Relaxed crystal structures

LiHSO4 (P1), relaxed in r2SCAN+rVV10:
{"group": "P1", "cell": {"a": 4.435, "b": 5.046, "c": 4.951, "alpha": 66.01, "beta": 61.91, "gamma": 91.59}, "sites": [["S", "1a", 0, 0, 0], ["Li", "1a", 0.7912, 0.2989, 0.4774], ["O", "1a", 0.1045, 0.1201, 0.2054], ["O", "1a", 0.7823, 0.6934, 0.2429], ["O", "1a", 0.3311, 1.0344, 0.7026], ["O", "1a", 0.7957, 0.2019, 0.902], ["H", "1a", 0.3574, 0.1278, 0.1354]]}

LiH4BO4 (I-4), relaxed in r2SCAN+rVV10:
{"group": "I-4", "cell": {"a": 4.497, "c": 7.786}, "sites": [["B", "2a", 0, 0, 0], ["Li", "2c", 0, 0.5, 0.25], ["O", "8g", 0.1735, 0.2098, 0.1058], ["H", "8g", 0.3841, 0.1943, 0.0858]]}

LiClO4·H2O (P1), relaxed in r2SCAN+rVV10:
{"group": "P1", "cell": {"a": 4.938, "b": 4.793, "c": 6.008, "alpha": 64.61, "beta": 91.4, "gamma": 120.83}, "sites": [["Cl", "1a", 0, 0, 0], ["Li", "1a", 0.4199, 0.8184, 0.7851], ["O", "1a", 0.8465, 0.6633, 0.2405], ["O", "1a", 0.2709, 0.2997, 1.0288], ["O", "1a", 0.7687, 0.0997, 0.916], ["O", "1a", 0.1161, 0.9519, 0.8088], ["O", "1a", 0.4816, -0.1509, 0.47], ["H", "1a", 0.5711, -0.2634, 0.4252], ["H", "1a", 0.5193, 0.0568, 0.3127]]}

LiClO4·H2O (P1), relaxed in r2SCAN+rVV10:
{"group": "P1", "cell": {"a": 4.993, "b": 5.721, "c": 5.591, "alpha": 118.03, "beta": 92.88, "gamma": 124.79}, "sites": [["Cl", "1a", 0, 0, 0], ["Li", "1a", 0.2483, 0.625, 1.0141], ["O", "1a", 0.2028, 0.2152, 0.3186], ["O", "1a", 0.1881, 0.2033, 0.8878], ["O", "1a", 0.6466, 0.8937, 0.9315], ["O", "1a", 0.9497, 0.6822, 0.8427], ["O", "1a", 0.3537, 0.8411, 0.4208], ["H", "1a", 0.3877, 0.7712, 0.5383], ["H", "1a", 0.3266, 0.0077, 0.5404]]}

LiClO4·H2O (C2), relaxed in r2SCAN+rVV10:
{"group": "I2", "cell": {"a": 6.641, "b": 6.144, "c": 5.2, "beta": 84.24}, "sites": [["Cl", "2a", 0, 0, 0], ["Li", "2b", 0, 0.332, 0.5], ["O", "4c", 0.0632, 0.1341, 0.2047], ["O", "4c", 0.1683, 0.8638, 0.8996], ["O", "2b", 0, 0.6334, 0.5], ["H", "4c", 0.9222, 0.7261, 0.3973]]}

LiClO4·H2O (P1), relaxed in r2SCAN+rVV10:
{"group": "P1", "cell": {"a": 5.485, "b": 5.221, "c": 5.009, "alpha": 91.25, "beta": 89.7, "gamma": 123.19}, "sites": [["Cl", "1a", 0, 0, 0], ["Li", "1a", 0.3468, 0.709, 1.0488], ["O", "1a", -0.0364, -0.033, 0.2831], ["O", "1a", 0.2392, 0.3037, 0.9334], ["O", "1a", 0.7342, -0.0574, 0.877], ["O", "1a", 1.0611, 0.7811, 0.8876], ["O", "1a", 0.395, 0.8351, 0.4031], ["H", "1a", 0.5654, 0.896, 0.5094], ["H", "1a", 0.2644, 0.8594, 0.514]]}

LiClO4·H2O (P1), relaxed in r2SCAN+rVV10:
{"group": "P1", "cell": {"a": 4.897, "b": 4.471, "c": 5.81, "alpha": 81.42, "beta": 92.02, "gamma": 117.54}, "sites": [["Cl", "1a", 0, 0, 0], ["Li", "1a", 0.3868, 0.7392, 0.7834], ["O", "1a", 0.9578, 0.7699, 0.2144], ["O", "1a", 0.2587, 0.3281, 0.0193], ["O", "1a", 0.7246, 0.0403, 0.9587], ["O", "1a", 0.0559, 0.8631, 0.8061], ["O", "1a", 0.4278, 0.6845, 0.4803], ["H", "1a", 0.5981, 0.686, 0.4002], ["H", "1a", 0.2911, 0.7032, 0.3614]]}

(H3O)LiSO4 (R3), relaxed in r2SCAN+rVV10:
{"group": "R3", "cell": {"a": 5.4, "c": 12.205}, "sites": [["S", "3a", 0, 0, 0], ["Li", "3a", 0, 0, 0.2754], ["O", "3a", 0, 0, 0.1185], ["O", "9b", 0.2369, 0.2745, 0.9568], ["O", "3a", 0, 0, 0.5152], ["H", "9b", 0.8104, 0.9597, 0.5495]]}

LiHSO4 (P1), relaxed in r2SCAN+rVV10:
{"group": "P1", "cell": {"a": 4.341, "b": 4.146, "c": 4.262, "alpha": 91.34, "beta": 78.9, "gamma": 89.01}, "sites": [["S", "1a", 0, 0, 0], ["Li", "1a", 0.5091, 0.5229, 0.0119], ["O", "1a", 0.1628, 0.2236, 0.2232], ["O", "1a", 0.7668, 0.8189, 0.2098], ["O", "1a", 0.2546, 0.8123, 0.8064], ["O", "1a", 0.8552, 0.2234, 0.802], ["H", "1a", 0.0382, 0.2331, 0.451]]}

LiClO4·H2O (P1), relaxed in r2SCAN+rVV10:
{"group": "P1", "cell": {"a": 5.088, "b": 4.909, "c": 4.095, "alpha": 68.44, "beta": 65.51, "gamma": 83.63}, "sites": [["Cl", "1a", 0, 0, 0], ["Li", "1a", 0.4367, 0.5331, 0.2837], ["O", "1a", 0.9161, 0.2411, 0.1348], ["O", "1a", 0.0786, 0.7559, 0.2728], ["O", "1a", 0.2444, 0.0896, 0.6331], ["O", "1a", 0.7563, 0.8997, 0.9668], ["O", "1a", 0.5326, 0.4761, 0.7602], ["H", "1a", 0.7291, 0.5632, 0.629], ["H", "1a", 0.562, 0.2668, 0.8273]]}

LiClO4·H2O (P1), relaxed in r2SCAN:
{"group": "P1", "cell": {"a": 5.148, "b": 4.983, "c": 4.136, "alpha": 68.06, "beta": 65.98, "gamma": 84.27}, "sites": [["Cl", "1a", 0, 0, 0], ["Li", "1a", 0.4319, 0.5359, 0.2843], ["O", "1a", 0.9187, 0.235, 0.1347], ["O", "1a", 0.0787, 0.7576, 0.2692], ["O", "1a", 0.24, 0.0933, 0.6363], ["O", "1a", 0.7589, 0.9, 0.9667], ["O", "1a", 0.535, 0.4759, 0.7617], ["H", "1a", 0.7288, 0.5631, 0.6312], ["H", "1a", 0.5625, 0.2696, 0.8307]]}

LiH2PO4 (C2), relaxed in r2SCAN+rVV10:
{"group": "C2", "cell": {"a": 4.19, "b": 8.37, "c": 4.372, "beta": 89.33}, "sites": [["P", "2a", 0, 0, 0], ["Li", "2b", 0, 0.4992, 0.5], ["O", "4c", 0.2049, 0.1099, 0.2116], ["O", "4c", 0.7862, 0.8998, 0.2057], ["H", "4c", 0.2346, 0.2334, 0.1824]]}
